Relaxed structures from a DFT study of the Lu vacancy on Lu/Si-terminated CrB-type LuSi(001)

They can include metastable forms and reference structures, such as a clean host or a free molecule. Learned potentials proposed many of the starting structures, and made any amorphous part.

A slab (Lu29Si30), relaxed in r2SCAN with the first 20 atoms held:
59
Lattice="10.3378 5.1158 0 0 10.2317 0 0 0 24" pbc="T T F"
Lu 2.068 3.679 6.5
Lu 6.203 3.679 6.5
Si 0 5.921 6.5
Si 4.135 5.921 6.5
Si 8.27 5.921 6.5
Lu 0 8.795 6.5
Lu 4.135 8.795 6.5
Lu 8.27 8.795 6.5
Si 2.068 11.037 6.5
Si 6.203 11.037 6.5
Lu 0 1.436 8.374
Si 0 4.311 8.374
Si 4.135 4.311 8.374
Si 8.27 4.311 8.374
Lu 2.068 6.552 8.374
Lu 6.203 6.552 8.374
Si 2.068 9.427 8.374
Si 6.203 9.427 8.374
Lu 4.135 11.668 8.374
Lu 8.27 11.668 8.374
Lu 2.078 3.675 10.284
Lu 6.192 3.675 10.284
Si 0 5.916 10.308
Si 4.135 5.935 10.298
Si 8.27 5.916 10.308
Lu 4.135 8.8 10.281
Lu 8.272 8.79 10.299
Si 2.071 11.034 10.312
Si 6.199 11.034 10.312
Lu 10.336 13.905 10.299
Lu 0.014 1.427 12.196
Si 0.031 4.294 12.171
Si 4.135 4.339 12.194
Si 8.239 4.294 12.171
Lu 2.072 6.557 12.158
Lu 6.199 6.557 12.158
Si 2.066 9.446 12.188
Si 6.204 9.446 12.188
Lu 4.135 11.673 12.172
Lu 8.256 11.659 12.196
Si 4.135 5.967 14.048
Lu 8.319 8.745 14.043
Lu 10.289 13.861 14.043
Si 0.01 5.841 14.079
Si 8.26 5.841 14.079
Si 2.078 10.934 14.137
Si 6.192 10.934 14.137
Lu 2.13 3.673 14.164
Lu 6.141 3.673 14.164
Lu 4.135 8.884 14.21
Si 0.028 4.447 16.026
Si 8.243 4.447 16.026
Lu 10.309 6.44 15.965
Lu 2.031 6.562 15.953
Lu 6.239 6.562 15.953
Si 1.921 9.485 16.017
Si 6.349 9.484 16.017
Lu 8.299 11.556 15.965
Si 4.135 4.718 16.053

A slab (Lu29Si30), relaxed in r2SCAN with the first 20 atoms held:
59
Lattice="10.3378 5.1158 0 0 10.2317 0 0 0 24" pbc="T T F"
Lu 2.068 3.679 6.5
Lu 6.203 3.679 6.5
Si 0 5.921 6.5
Si 4.135 5.921 6.5
Si 8.27 5.921 6.5
Lu 0 8.795 6.5
Lu 4.135 8.795 6.5
Lu 8.27 8.795 6.5
Si 2.068 11.037 6.5
Si 6.203 11.037 6.5
Lu 0 1.436 8.374
Si 0 4.311 8.374
Si 4.135 4.311 8.374
Si 8.27 4.311 8.374
Lu 2.068 6.552 8.374
Lu 6.203 6.552 8.374
Si 2.068 9.427 8.374
Si 6.203 9.427 8.374
Lu 4.135 11.668 8.374
Lu 8.27 11.668 8.374
Lu 2.061 3.666 10.276
Lu 6.203 3.685 10.289
Si 0.006 5.908 10.315
Si 4.122 5.942 10.291
Si 8.284 5.942 10.291
Lu 0.007 8.782 10.276
Lu 4.131 8.8 10.303
Lu 8.274 8.8 10.303
Si 2.061 11.024 10.315
Si 6.203 11.032 10.316
Si 4.116 4.331 12.138
Si 8.289 4.331 12.138
Lu 6.203 6.587 12.148
Lu 0.01 1.417 12.188
Si 0.024 4.3 12.196
Lu 2.058 6.533 12.188
Si 2.044 9.416 12.196
Si 6.203 9.449 12.222
Lu 4.125 11.667 12.167
Lu 8.28 11.667 12.167
Lu 6.203 3.758 13.91
Lu 2.17 3.599 14.104
Si 0.017 5.765 14.141
Si 4.162 5.915 14.069
Si 8.244 5.915 14.069
Si 2.051 10.881 14.14
Si 6.203 11.02 14.135
Lu 10.236 13.83 14.104
Lu 4.111 8.87 14.2
Lu 8.294 8.87 14.2
Lu 6.203 6.652 15.908
Si 0.172 4.306 16.029
Si 4.264 4.498 16.014
Si 8.142 4.498 16.015
Lu 2.119 6.422 15.977
Lu 10.287 6.422 15.978
Si 1.895 9.421 16.028
Si 6.203 9.624 16.096
Lu 6.204 12.476 16.53
